Relaxed surfaces of V7Nb5O30 (P2)

Miller indices refer to the conventional cell with roughly a = 9.3 Å, b = 4.1 Å, c = 14.7 Å, beta = 108.4°. A slab's termination, or an adsorbate's site, needn't be the most stable one. Unless it was free, the lattice is the bulk crystal's, which may come from another functional.

A (001) slab (10 Nb, 60 O and 14 V atoms), relaxed in r2SCAN+rVV10:
84
Lattice="8.1543 0 0 0 9.3022 0 0 0 28.7345" pbc="T T F"
O 1.501 8.589 7.887
O 4.627 8.628 7.932
O 7.222 3.974 8.152
V 3.062 7.992 8.336
O 3.337 3.503 8.378
O 0.316 1.5 8.546
O 3.064 6.342 8.496
O 5.665 1.633 8.572
V 7.133 2.477 8.91
O 7.795 7.194 9.043
Nb 3.486 4.664 9.625
Nb 7.515 5.455 9.584
Nb 0.602 9.036 9.609
Nb 5.113 0.09 9.71
O 1.018 4.884 9.792
O 5.309 4.995 9.765
O 3.074 8.797 9.857
O 7.007 0.109 10.113
O 7.073 2.923 10.631
O 5.261 7.704 10.676
O 1.285 1.221 10.951
O 3.028 3.354 11.146
O 4.825 1.282 11.195
O 0.96 7.975 11.165
O 2.942 6.105 11.29
O 7.209 5.848 11.507
V 2.007 2.339 11.995
V 6.07 2.266 11.984
V 6.029 6.949 12.043
V 2.064 7.124 12.196
O 0.842 3.378 12.801
O 5.339 3.527 12.756
O 6.778 8.16 12.921
O 3.153 8.229 13.004
O 6.909 1.358 13.095
O 4.985 6.142 13.113
O 2.896 1.521 13.254
O 1.153 6.266 13.357
O 0.768 9.131 14.181
V 3.268 0.11 14.346
O 3.044 4.482 14.301
Nb 0.717 4.61 14.299
Nb 4.794 4.693 14.436
O 7.121 4.82 14.434
V 7.345 9.193 14.389
O 4.845 0.171 14.554
O 5.23 3.037 15.377
O 6.973 7.781 15.48
O 0.907 3.16 15.622
O 2.832 7.944 15.639
O 7.23 1.073 15.731
O 2.701 1.142 15.814
O 4.919 5.925 15.934
O 1.262 5.775 15.979
V 6.141 2.178 16.538
V 1.952 2.354 16.691
V 6.084 6.963 16.74
V 1.993 7.036 16.75
O 3.132 3.454 17.228
O 7.019 3.197 17.444
O 0.748 8.02 17.539
O 5.037 1.327 17.569
O 7.105 5.948 17.589
O 5.363 8.081 17.783
O 1.184 1.598 18.059
O 2.996 6.379 18.103
O 2.93 9.193 18.622
O 7.151 0.506 18.878
O 5.096 4.418 18.943
O 1.231 4.307 18.97
Nb 1.036 9.212 19.024
Nb 4.68 0.266 19.125
Nb 7.564 4.638 19.109
Nb 3.438 3.847 19.151
O 3.718 2.108 19.691
V 3.055 6.826 19.825
O 7.141 2.961 20.239
O 1.588 7.669 20.163
O 4.393 7.802 20.188
V 7.139 1.31 20.399
O 7.415 5.8 20.357
O 3.144 5.328 20.582
O 0.55 0.674 20.802
O 5.578 0.713 20.847

A (001) slab (20 Nb, 120 O and 28 V atoms), relaxed in r2SCAN+rVV10 with the first 92 atoms held:
168
Lattice="8.1543 0 0 0 9.3022 0 0 0 42.689" pbc="T T F"
O 0.823 0 14.367
V 3.313 0 14.367
O 4.9 0 14.367
V 7.39 0 14.367
Nb 0.763 4.651 14.367
O 3.072 4.651 14.367
Nb 4.84 4.651 14.367
O 7.149 4.651 14.367
O 2.964 7.789 15.424
O 7.041 7.789 15.424
O 1.065 3.034 15.49
O 5.143 3.034 15.49
O 2.962 1.059 15.877
O 7.04 1.059 15.877
O 1.075 5.8 15.955
O 5.152 5.8 15.955
V 2.053 2.282 16.65
V 6.13 2.282 16.65
V 2.053 7.015 16.645
V 6.131 7.015 16.645
O 3.019 3.486 17.384
O 7.096 3.486 17.384
O 1.075 8.18 17.394
O 5.152 8.18 17.394
O 3.019 6.267 17.841
O 7.096 6.267 17.841
O 1.083 1.589 17.866
O 5.16 1.589 17.866
O 0.999 4.653 18.978
Nb 3.308 4.653 18.973
O 5.076 4.653 18.978
Nb 7.386 4.653 18.973
Nb 0.775 9.301 19.021
O 3.084 9.3 19.014
Nb 4.852 9.301 19.021
O 7.161 9.3 19.014
O 3.009 3.051 20.134
O 7.086 3.051 20.134
O 1.084 7.691 20.139
O 5.162 7.691 20.139
O 1.082 1.125 20.624
O 5.159 1.125 20.624
O 3.011 5.775 20.603
O 7.088 5.775 20.603
V 2.057 2.325 21.344
V 6.134 2.325 21.344
V 2.057 6.976 21.344
V 6.134 6.976 21.344
O 1.082 3.525 22.065
O 5.159 3.525 22.065
O 3.011 8.178 22.086
O 7.088 8.178 22.086
O 1.084 6.262 22.55
O 5.162 6.262 22.55
O 3.009 1.599 22.555
O 7.086 1.599 22.555
Nb 0.775 4.652 23.668
O 3.084 4.653 23.675
Nb 4.852 4.652 23.668
O 7.161 4.653 23.675
O 0.999 9.3 23.711
Nb 3.308 9.3 23.716
O 5.076 9.3 23.711
Nb 7.386 9.3 23.716
O 1.083 3.062 24.823
O 5.16 3.062 24.823
O 3.019 7.686 24.848
O 7.096 7.686 24.848
O 3.019 1.164 25.305
O 7.096 1.164 25.305
O 1.075 5.773 25.295
O 5.152 5.773 25.295
V 2.053 2.368 26.039
V 6.13 2.368 26.039
V 2.053 6.938 26.044
V 6.131 6.938 26.044
O 1.075 8.153 26.734
O 5.152 8.153 26.734
O 2.962 3.592 26.812
O 7.04 3.592 26.812
O 1.065 1.617 27.199
O 5.143 1.617 27.199
O 2.964 6.164 27.265
O 7.041 6.164 27.265
Nb 0.763 0 28.322
O 3.072 0 28.322
Nb 4.84 0 28.322
O 7.149 0 28.322
O 0.823 4.651 28.322
V 3.313 4.651 28.322
O 4.9 4.651 28.322
V 7.39 4.651 28.322
O 4.713 8.498 7.947
O 1.538 8.614 7.951
O 7.16 3.893 8.09
O 3.268 3.445 8.336
V 3.096 7.975 8.352
O 0.387 1.59 8.53
O 3.044 6.347 8.548
O 5.688 1.548 8.578
O 7.514 6.895 8.785
V 7.14 2.445 8.889
Nb 3.407 4.59 9.601
Nb 7.454 5.343 9.564
O 5.235 4.887 9.743
Nb 0.803 9.216 9.696
Nb 5.228 9.286 9.672
O 1.038 4.844 9.769
O 3.18 8.866 9.846
O 7.134 9.284 10.007
O 7.088 2.878 10.644
O 1.032 7.723 10.848
O 5.3 7.7 10.794
O 1.301 1.164 11.045
O 3.12 3.228 11.116
O 4.994 1.197 11.241
O 3.063 5.99 11.403
O 7.159 5.824 11.524
V 6.104 2.27 11.998
V 2.094 2.348 12.08
V 2.06 7.049 12.11
V 6.143 6.999 12.132
O 5.27 3.524 12.741
O 0.994 3.449 12.786
O 7.054 8.23 12.895
O 2.964 8.317 12.869
O 6.999 1.466 13.185
O 2.944 1.552 13.322
O 1.106 6.254 13.287
O 5.106 6.272 13.271
O 7.021 3.098 29.367
O 1.029 7.681 29.418
O 5.184 7.698 29.402
O 2.922 3.184 29.504
O 7.041 5.636 29.82
O 2.977 5.723 29.794
O 1.193 1.127 29.948
O 5.071 1.201 29.903
V 6.171 2.303 30.609
V 6.138 6.904 30.579
V 2.066 6.954 30.557
V 2.026 2.381 30.691
O 3.082 8.129 31.165
O 7.14 7.963 31.286
O 0.917 3.454 31.448
O 7.197 1.423 31.573
O 5.378 3.487 31.644
O 5.109 6.23 31.841
O 1.223 6.253 31.895
O 3.011 1.773 32.045
O 3.057 4.669 32.682
O 7.257 5.087 32.843
O 1.157 9.065 32.946
O 5.115 9.109 32.92
Nb 1.151 4.666 33.017
Nb 4.88 4.737 32.993
Nb 7.484 0.061 33.088
Nb 3.377 8.61 33.125
V 3.063 2.205 33.8
O 3.437 7.057 33.904
O 1.611 3.103 34.111
O 7.121 7.606 34.141
O 4.464 3.06 34.159
V 7.174 5.978 34.337
O 7.345 1.206 34.353
O 3.083 0.758 34.599
O 5.615 5.339 34.738
O 0.635 5.455 34.742
